Relaxed surfaces of Ge2CdZnAsP3 (P1)

Miller indices refer to the conventional cell with roughly a = 6.8 Å, b = 6.8 Å, c = 6.8 Å, alpha = 130.6°, beta = 130.6°, gamma = 72.5°. A slab's termination, or an adsorbate's site, needn't be the most stable one. Unless it was free, the lattice is the bulk crystal's, which may come from another functional.

A (001) slab (3 As, 3 Cd, 6 Ge, 9 P and 3 Zn atoms), relaxed in r2SCAN with the first 8 atoms held:
24
Lattice="6.7637 0 0 2.0502 6.4624 0 0 0 24.5134" pbc="T T F"
P 7.656 5.649 11.18
Zn 7.715 3.273 11.299
Ge 5.449 6.436 11.296
As 3.267 2.402 11.392
Cd 0.052 0.05 13.223
P 6.664 2.582 13.334
Ge 4.431 3.267 13.328
P 4.467 5.605 13.266
P 3.239 2.416 6.827
As 7.857 5.674 7.215
Zn 3.58 0.293 7.747
Ge 1.425 3.298 7.761
Cd 4.328 3.222 9.068
Ge 6.767 0.025 9.306
P 6.737 2.372 9.299
P 4.285 5.76 9.381
P 3.255 2.444 15.173
Zn 3.238 0.068 15.346
Ge 1.058 3.251 15.283
As 7.644 5.681 15.444
Ge 0.47 0.194 16.864
Cd 4.704 3.525 16.938
P 7.003 2.441 17.298
P 4.492 5.946 17.554

A (001) slab (3 As, 3 Cd, 6 Ge, 9 P and 3 Zn atoms), relaxed in r2SCAN with the first 8 atoms held:
24
Lattice="6.7637 0 0 2.0502 6.4624 0 0 0 24.5192" pbc="T T F"
Cd 0.052 0.05 11.18
P 4.467 5.605 11.223
P 6.664 2.582 11.291
Ge 4.431 3.267 11.285
P 3.256 2.448 13.127
Zn 3.315 0.073 13.246
Ge 1.049 3.236 13.243
As 7.681 5.663 13.339
P 6.998 2.444 7.002
P 4.387 5.939 7.252
Cd 4.772 3.434 7.527
Ge 0.26 0.356 7.732
P 7.657 5.612 9.063
Zn 7.686 3.204 9.198
Ge 5.459 6.443 9.254
As 3.255 2.403 9.355
P 6.802 2.404 15.177
Ge 0.057 0.065 15.303
Cd 4.367 3.188 15.349
P 4.32 5.764 15.257
Ge 3.647 0.376 16.773
Zn 1.36 3.478 16.795
P 7.766 5.834 17.24
As 3.362 2.463 17.771

A (100) slab (6 As, 6 Cd, 12 Ge, 18 P and 6 Zn atoms), relaxed in r2SCAN with the first 22 atoms held:
48
Lattice="6.7473 0 0 -2.0747 10.2549 0 0 0 29.5026" pbc="T T F"
Cd 0.073 3.112 11.542
Cd 2.409 8.239 11.542
As 4.368 2.565 12.231
As -0.043 7.692 12.231
Zn 3.326 4.724 12.852
Zn -1.085 9.851 12.852
P 1.109 4.203 13.586
P 3.446 9.331 13.586
Ge 4.392 1.051 14.117
Ge -0.019 6.179 14.117
P 2.148 0.671 14.631
P 4.485 5.799 14.631
Ge 1.014 2.606 15.318
Ge 3.35 7.734 15.318
P 5.561 2.009 15.902
P 1.15 7.137 15.902
Cd 4.476 4.195 16.583
Cd 0.065 9.322 16.583
As 2.023 3.648 17.272
As 4.359 8.775 17.272
Zn 5.393 0.679 17.893
Zn 0.982 5.807 17.893
As 1.056 1.809 7.352
Zn 5.853 3.191 8.209
P 2.983 2.972 8.441
P -1.14 8.114 8.408
Zn 1.027 8.729 8.621
Ge 2.249 5.369 8.749
Ge 0.286 0.067 9.015
P 0.026 4.809 9.611
P 2.618 10.009 9.584
Ge 3.3 1.557 10.312
Ge -1.217 6.655 10.31
P 3.364 5.969 10.826
P 1.187 0.892 10.966
P 3.204 0.138 18.51
P 5.473 5.285 18.635
Ge 2.13 2.068 19.102
Ge 4.404 7.282 19.245
P -0.127 1.777 19.604
P 2.097 6.968 19.835
Ge 0.885 9.074 20.406
Ge 5.734 3.774 20.466
P 3.432 2.764 21.023
P -1.21 8.205 21.094
Cd 1.485 4.787 21.164
Cd 4.024 10.227 21.313
As 3.637 0.627 22.135

A (11-1) slab (6 As, 6 Cd, 12 Ge, 18 P and 6 Zn atoms), relaxed in r2SCAN with the first 20 atoms held:
48
Lattice="5.664 0 0 -0.0265 11.2692 0 0 0 30.7774" pbc="T T F"
As 1.354 1.337 12.658
P 4.313 4.322 12.654
As 1.341 6.972 12.658
P 4.299 9.957 12.654
Cd 2.878 2.855 14.129
Ge 5.626 5.601 14.097
Cd 2.865 8.49 14.129
Ge 5.613 11.236 14.097
P 4.352 1.32 15.504
P 1.279 4.275 15.498
P 4.339 6.955 15.504
P 1.266 9.909 15.498
Zn 2.764 0.036 16.766
Ge 0.004 2.779 16.799
Zn 2.751 5.671 16.766
Ge -0.009 8.413 16.799
P 1.455 1.492 18.119
As 4.148 4.141 18.123
P 1.442 7.126 18.119
As 4.134 9.776 18.123
As 4.798 3.579 7.029
P 1.017 2.156 7.096
Ge 2.828 2.867 8.537
Cd 0.313 0.42 8.738
Cd 5.454 5.449 8.719
Ge 2.078 7.825 8.912
P 1.521 9.821 9.934
P 4.042 1.459 10.007
P 1.597 4.212 10.042
P 4.057 7.153 10.016
Zn 5.611 2.863 11.255
Zn 5.584 8.514 11.271
Ge 2.838 11.229 11.336
Ge 2.875 5.613 11.366
Ge 2.792 2.748 19.546
Ge 2.74 8.424 19.534
Cd 0.013 5.654 19.624
Cd 0.021 0.038 19.65
P 4.034 7.14 20.948
P 1.596 4.12 20.956
P 1.54 9.797 21.005
P 4.044 1.487 21.096
Zn 5.35 3.273 22.015
Zn 0.279 8.041 22.03
Ge 3.524 10.693 22.101
Ge 2.836 5.615 22.323
P 4.703 4.811 23.611
As 0.834 6.388 23.706

A (1-10) slab (3 As, 3 Cd, 6 Ge, 9 P and 3 Zn atoms), relaxed in r2SCAN with the first 8 atoms held:
24
Lattice="6.7473 0 0 -2.0663 6.4628 0 0 0 24.539" pbc="T T F"
P -0.907 5.627 11.189
Ge 1.292 6.456 11.29
Zn 5.671 3.242 11.398
P 3.454 2.344 11.452
Cd 0.073 0.001 13.32
P 0.082 2.527 13.35
Ge 2.326 3.166 13.324
As 2.301 5.584 13.325
P 3.445 2.458 6.863
P -1.125 5.659 7.323
Zn 3.098 0.29 7.742
Ge 5.287 3.363 7.734
Cd 2.528 3.229 9.191
As 0.04 2.401 9.342
Ge 4.669 6.441 9.303
P 2.428 5.768 9.365
P 3.515 2.363 15.173
Ge 5.702 3.221 15.3
P -0.912 5.578 15.5
Zn 1.342 6.452 15.489
Ge 6.314 0.055 16.854
Cd 2.112 3.432 16.958
As -0.25 2.378 17.435
P 2.3 5.828 17.615

A (31-3) slab (6 As, 6 Cd, 12 Ge, 18 P and 6 Zn atoms), relaxed in r2SCAN with the first 16 atoms held:
48
Lattice="5.664 0 0 -0.0379 15.7171 0 0 0 24.34" pbc="T T F"
Cd 5.592 7.852 11.119
P 4.334 13.754 11.108
Zn 0.042 3.992 11.184
P 4.119 5.792 11.199
P 4.158 9.931 11.159
Ge 5.609 11.774 11.213
Ge -0.013 15.682 11.192
As 4.31 1.95 11.273
P 1.338 0.048 13.118
P 1.514 3.871 13.067
Zn 2.849 9.826 13.144
Cd 2.735 13.686 13.078
Ge 2.789 1.891 13.172
Ge 2.831 5.798 13.151
As 1.452 7.784 13.232
P 1.261 11.626 13.158
P 4.455 2.077 6.984
P 3.92 14.173 6.997
P 3.963 9.764 7.115
As 4.093 5.911 7.17
Cd 5.088 11.968 7.534
Ge 5.273 0.057 7.748
Zn 5.334 8.001 7.738
Ge 5.372 3.998 7.788
Cd 2.835 1.993 9.07
P 1.525 7.926 9.144
Ge 2.901 9.846 9.138
As 1.447 11.822 9.241
Zn 2.915 13.805 9.176
P 1.419 4.077 9.254
Ge 2.799 5.992 9.252
P 1.318 15.651 9.259
Zn 5.663 0.005 15.098
P 4.126 1.802 15.085
P 4.165 5.865 15.092
P 4.301 9.674 15.056
Ge -0.022 11.561 15.13
Cd 0.065 3.846 15.223
Ge 5.642 7.719 15.215
As 4.344 13.634 15.174
Ge 2.396 13.659 16.471
Ge 2.436 1.826 16.646
Zn 2.36 5.764 16.642
Cd 2.416 9.535 16.742
P 1.219 11.805 17.094
P 1.309 15.572 17.12
P 0.976 7.546 17.265
As 1.423 3.682 17.572

A (31-1) slab (6 As, 6 Cd, 12 Ge, 18 P and 6 Zn atoms), relaxed in r2SCAN with the first 16 atoms held:
48
Lattice="5.6346 0 0 0.0527 15.6942 0 0 0 24.4491" pbc="T T F"
P 4.16 7.924 11.134
Cd 2.786 2.105 11.222
P 4.325 4.117 11.185
Ge 2.869 5.966 11.195
Zn 2.821 13.734 11.226
As 4.353 15.678 11.23
Ge 2.884 9.874 11.252
P 4.213 11.792 11.343
P 1.362 13.739 13.106
Zn 5.605 3.854 13.198
As 1.503 5.799 13.202
Cd 5.623 7.919 13.194
P 1.527 9.932 13.157
Ge 0.072 11.781 13.167
Ge 0.086 15.688 13.224
P 1.363 1.912 13.315
P 4.131 12.007 6.947
As 4.564 3.976 7.016
P 4.588 8.301 7.041
P 4.367 0.067 7.292
Cd 3.267 6.159 7.581
Zn 3.198 2.116 7.749
Ge 3.329 9.98 7.722
Ge 3.205 13.898 7.812
Ge 0.052 0.19 9.231
P 1.328 2.122 9.152
Ge 5.611 4.06 9.17
Zn 5.582 7.85 9.207
Cd 5.577 11.958 9.154
P 1.389 5.961 9.321
As 1.486 9.848 9.261
P 1.475 13.961 9.271
P 4.29 0.053 15.136
P 4.157 3.833 15.109
Ge 2.795 1.897 15.238
Ge 2.871 5.761 15.213
Zn 2.813 9.716 15.176
As 4.321 11.644 15.154
P 4.124 7.76 15.265
Cd 2.74 13.765 15.292
Ge 0.373 7.829 16.516
Ge 0.481 11.714 16.723
Zn 0.452 15.545 16.739
Cd 0.373 3.713 16.829
P 1.573 5.993 17.151
P 1.492 9.702 17.22
As 1.854 1.676 17.434
P 1.415 13.532 17.544

A (21-1) slab (8 As, 8 Cd, 16 Ge, 24 P and 8 Zn atoms), relaxed in r2SCAN with the first 22 atoms held:
64
Lattice="10.4522 0 0 3.002 10.862 0 0 0 26.6687" pbc="T T F"
As 0.711 1.187 11.377
As 2.212 6.618 11.377
Cd 3.121 2.093 11.784
Cd 4.621 7.524 11.784
P 4.62 0.082 12.141
P 6.121 5.513 12.141
Ge 6.753 1.003 12.514
Ge 8.254 6.434 12.514
P 9.773 4.675 12.837
P 11.274 10.106 12.837
Ge 11.933 5.402 13.334
Ge 13.434 10.833 13.334
P 2.923 3.624 13.799
P 4.424 9.055 13.799
Zn 5.152 4.453 14.065
Zn 6.652 9.884 14.065
As 6.581 2.468 14.449
As 8.082 7.899 14.449
Cd 8.99 3.373 14.856
Cd 10.491 8.804 14.856
P 10.489 1.363 15.214
P 11.99 6.794 15.214
P 1.585 0.915 7.731
P 2.686 7.256 7.921
As 6.465 5.152 7.978
Ge 10.203 2.19 8.149
As 8.357 10.623 8.07
Zn 5.005 7.044 8.421
Zn 3.745 1.557 8.461
Cd 7.767 0.643 8.654
Cd 8.685 6.037 8.88
P 10.598 4.314 8.973
P 12.434 9.148 8.964
Ge 2.289 5.318 9.362
Ge 3.918 10.406 9.495
P 3.804 3.505 9.764
P 5.56 8.828 9.84
Ge 6.015 4.194 10.151
Ge 7.713 9.643 10.17
P 7.456 2.342 10.688
P 9.05 7.778 10.706
Zn 9.682 3.185 10.971
Zn 11.278 8.588 10.973
Ge 2.174 2.298 15.556
Ge 3.612 7.763 15.611
P 3.64 0.488 15.965
P 5.177 6.007 15.963
Ge 5.797 1.301 16.411
Ge 7.347 6.755 16.455
P 10.38 10.508 16.754
P 8.917 5.021 16.916
Zn 9.64 0.224 17.128
Zn 11.186 5.782 17.197
As 1.95 3.627 17.613
Cd 4.488 4.28 17.625
As 3.087 8.866 17.764
Ge 9.809 8.747 18.023
Cd 5.841 9.994 18.022
Ge 8.235 3.231 18.146
P 6.068 2.518 18.425
P 7.609 8.065 18.423
P 11.696 7.63 18.699
Ge 1.306 1.584 18.799
P 9.5 1.619 19.156

A (02-1) slab (16 As, 16 Cd, 32 Ge, 48 P and 16 Zn atoms), relaxed in r2SCAN with the first 32 atoms held:
128
Lattice="6.7798 0 0 -0.2487 31.9188 0 0 0 27.3129" pbc="T T F"
Ge 1.294 1.986 12.777
Cd 4.736 4.05 12.766
Ge 4.682 7.934 12.788
Ge 1.232 9.966 12.777
Cd 4.674 12.029 12.766
Ge 4.62 15.914 12.788
Ge 1.169 17.946 12.777
Cd 4.612 20.009 12.766
Ge 4.558 23.894 12.788
Ge 1.107 25.925 12.777
Cd 4.55 27.989 12.766
Ge 4.496 31.873 12.788
Zn 1.3 5.974 12.884
Zn 1.238 13.953 12.884
Zn 1.176 21.933 12.884
Zn 1.114 29.913 12.884
P 0.204 0.016 13.46
P 0.142 7.996 13.46
P 0.08 15.975 13.46
P 0.018 23.955 13.46
As 3.568 1.89 13.637
As 3.506 9.869 13.637
As 3.444 17.849 13.637
As 3.382 25.829 13.637
P 0.323 3.938 13.676
P 3.547 6.092 13.659
P 0.261 11.918 13.676
P 3.485 14.071 13.659
P 0.199 19.897 13.676
P 3.423 22.051 13.659
P 0.137 27.877 13.676
P 3.36 30.031 13.659
As 5.209 2.845 7.068
P 4.981 5.162 7.126
P 3.138 3.915 7.153
Ge 2.16 11.811 9.109
Ge 2.022 27.75 9.107
Ge 2.169 19.861 9.19
Ge 5.54 21.878 9.203
Zn 5.704 2.138 9.464
Ge 2.41 3.894 9.472
Ge 5.506 5.703 9.454
Ge 5.576 13.825 9.727
Cd 2.239 7.917 9.948
Cd 2.154 15.918 10.044
Ge 5.45 29.782 9.951
Cd 2.095 31.887 9.975
Zn 5.65 9.968 10.076
Zn 5.585 18.092 10.121
Cd 2.133 23.772 10.059
P 4.241 27.881 10.133
P 4.348 11.909 10.172
P 4.34 20.016 10.221
Zn 5.541 25.912 10.162
P 1.147 2.105 10.342
As 1.038 5.713 10.296
P 4.481 3.893 10.42
P 4.701 7.8 10.369
P 1.155 10.091 10.433
As 1.072 13.639 10.389
P 4.643 15.865 10.42
P 1.102 18.113 10.447
As 0.909 21.6 10.434
P 1.06 26.031 10.444
As 0.984 29.626 10.372
P 4.572 31.882 10.374
P 4.608 23.8 10.454
Ge 0.338 3.831 15.98
Ge 3.574 5.962 16.014
Ge 0.278 11.774 15.974
Ge 3.523 13.89 16
Ge 0.235 19.715 16.031
Ge 3.494 21.917 16.005
Cd 0.188 23.942 15.96
Ge 0.136 27.862 15.97
Ge 3.371 29.967 16.028
Zn 3.696 2.01 16.13
Cd 0.399 7.864 16.09
Zn 3.659 9.967 16.128
Cd 0.282 15.918 16.11
Zn 3.641 17.913 16.091
Zn 3.511 26.064 16.072
Cd 0.224 31.913 16.091
P 2.522 4 16.736
P 5.936 9.935 16.735
P 5.97 2.021 16.771
P 2.458 11.951 16.751
P 2.431 19.971 16.821
As 5.775 21.759 16.844
P 5.792 26.029 16.751
P 2.31 28.004 16.754
P 2.749 7.954 16.95
P 2.557 23.973 16.862
P 2.799 0.005 17.003
As 5.828 5.653 17.01
As 5.778 13.592 17.013
P 2.687 15.872 16.97
P 5.844 17.969 16.959
As 5.631 29.682 17.011
Zn 5.47 23.097 18.752
Ge 6.183 10.263 19.03
Ge 2.715 24.765 19.014
Ge 5.967 26.508 18.992
Ge 6.223 2.382 19.065
P 5.384 4.708 19.118
P 5.331 12.54 19.086
Cd 3.758 19.473 19.084
P 5.163 28.778 19.137
Cd 2.748 4.459 19.315
Ge 2.816 8.233 19.349
Cd 2.7 12.369 19.343
Ge 3.125 15.545 19.273
Cd 2.503 28.59 19.297
Ge 2.856 0.279 19.42
Ge 6.076 18.243 19.371
Zn 6.404 6.783 19.926
Zn 6.505 14.429 19.871
Zn 6.271 30.856 20
P 4.754 24.76 20.121
P 5.023 0.73 20.224
As 1.614 2.241 20.171
P 4.976 8.634 20.192
As 1.554 10.167 20.184
P 5.079 16.237 20.167
As 1.33 26.207 20.19
P 1.84 6.501 20.451
P 1.662 30.5 20.644
P 1.859 14.438 20.683

A (02-1) slab (16 As, 16 Cd, 32 Ge, 48 P and 16 Zn atoms), relaxed in r2SCAN with the first 32 atoms held:
128
Lattice="6.7798 0 0 -0.2487 31.9188 0 0 0 27.3129" pbc="T T F"
Ge 1.294 1.986 12.777
Cd 4.736 4.05 12.766
Ge 4.682 7.934 12.788
Ge 1.232 9.966 12.777
Cd 4.674 12.029 12.766
Ge 4.62 15.914 12.788
Ge 1.169 17.946 12.777
Cd 4.612 20.009 12.766
Ge 4.558 23.894 12.788
Ge 1.107 25.925 12.777
Cd 4.55 27.989 12.766
Ge 4.496 31.873 12.788
Zn 1.3 5.974 12.884
Zn 1.238 13.953 12.884
Zn 1.176 21.933 12.884
Zn 1.114 29.913 12.884
P 0.204 0.016 13.46
P 0.142 7.996 13.46
P 0.08 15.975 13.46
P 0.018 23.955 13.46
As 3.568 1.89 13.637
As 3.506 9.869 13.637
As 3.444 17.849 13.637
As 3.382 25.829 13.637
P 0.323 3.938 13.676
P 3.547 6.092 13.659
P 0.261 11.918 13.676
P 3.485 14.071 13.659
P 0.199 19.897 13.676
P 3.423 22.051 13.659
P 0.137 27.877 13.676
P 3.36 30.031 13.659
As 5.212 2.853 7.071
P 4.986 5.172 7.141
P 3.142 3.926 7.16
Ge 2.029 27.757 9.109
Ge 2.188 11.843 9.157
Ge 2.164 19.846 9.226
Ge 5.529 21.872 9.235
Zn 5.707 2.142 9.464
Ge 2.413 3.904 9.479
Ge 5.508 5.713 9.47
Ge 5.583 13.86 9.489
Ge 5.454 29.787 9.933
Cd 2.243 7.941 9.958
Cd 2.099 31.893 9.976
Zn 5.638 10.008 10.079
Cd 2.173 15.885 10.053
Zn 5.564 18.049 10.135
Cd 2.127 23.78 10.055
P 4.243 27.883 10.143
P 4.366 11.946 10.196
P 4.342 20.006 10.221
Zn 5.541 25.918 10.159
P 1.15 2.11 10.344
As 1.046 5.727 10.299
P 4.486 3.893 10.422
P 4.708 7.811 10.373
P 1.152 10.107 10.437
As 1.034 13.642 10.405
P 4.655 15.853 10.438
P 1.095 18.092 10.447
As 0.909 21.605 10.43
P 1.061 26.038 10.443
As 0.988 29.63 10.374
P 4.577 31.883 10.378
P 4.604 23.804 10.453
Ge 0.337 3.834 15.978
Ge 3.577 5.962 16.01
Ge 0.28 11.771 15.97
Ge 3.529 13.887 15.994
Ge 0.231 19.718 16.035
Ge 3.486 21.919 16.009
Cd 0.178 23.946 15.962
Ge 0.131 27.866 15.969
Ge 3.368 29.97 16.024
Cd 0.465 -0.001 16.084
Zn 3.693 2.014 16.12
Cd 0.405 7.873 16.072
Zn 3.661 9.96 16.116
Cd 0.284 15.92 16.094
Zn 3.635 17.917 16.083
Zn 3.503 26.067 16.073
P 2.522 3.998 16.741
P 5.939 9.934 16.737
P 2.462 11.946 16.75
P 5.965 2.026 16.769
P 2.426 19.976 16.827
As 5.768 21.763 16.847
P 5.785 26.036 16.752
P 2.305 28.01 16.758
P 2.549 23.977 16.864
P 2.794 0.012 16.992
As 5.832 5.662 17.003
P 2.752 7.947 16.952
As 5.785 13.589 17.014
P 2.688 15.873 16.969
P 5.84 17.969 16.956
As 5.626 29.688 17.009
Zn 5.459 23.103 18.752
Ge 6.188 10.253 19.027
Ge 2.71 24.769 19.015
Ge 5.963 26.515 18.993
Ge 6.196 2.396 19.06
P 5.381 4.73 19.115
P 5.343 12.536 19.091
Cd 3.771 19.487 19.079
P 5.156 28.788 19.136
Cd 2.744 4.497 19.312
Ge 2.831 8.221 19.339
Cd 2.713 12.367 19.334
Ge 3.134 15.541 19.264
Cd 2.494 28.614 19.298
Ge 2.843 0.301 19.401
Ge 6.084 18.241 19.365
Zn 6.425 6.782 19.933
Zn 6.514 14.424 19.875
Zn 6.248 30.868 19.992
P 4.748 24.766 20.123
P 5.002 0.747 20.229
As 1.592 2.265 20.162
P 4.984 8.629 20.198
As 1.563 10.155 20.174
P 5.085 16.237 20.164
As 1.329 26.226 20.185
P 1.853 6.524 20.511
P 1.644 30.532 20.635
P 1.874 14.431 20.681
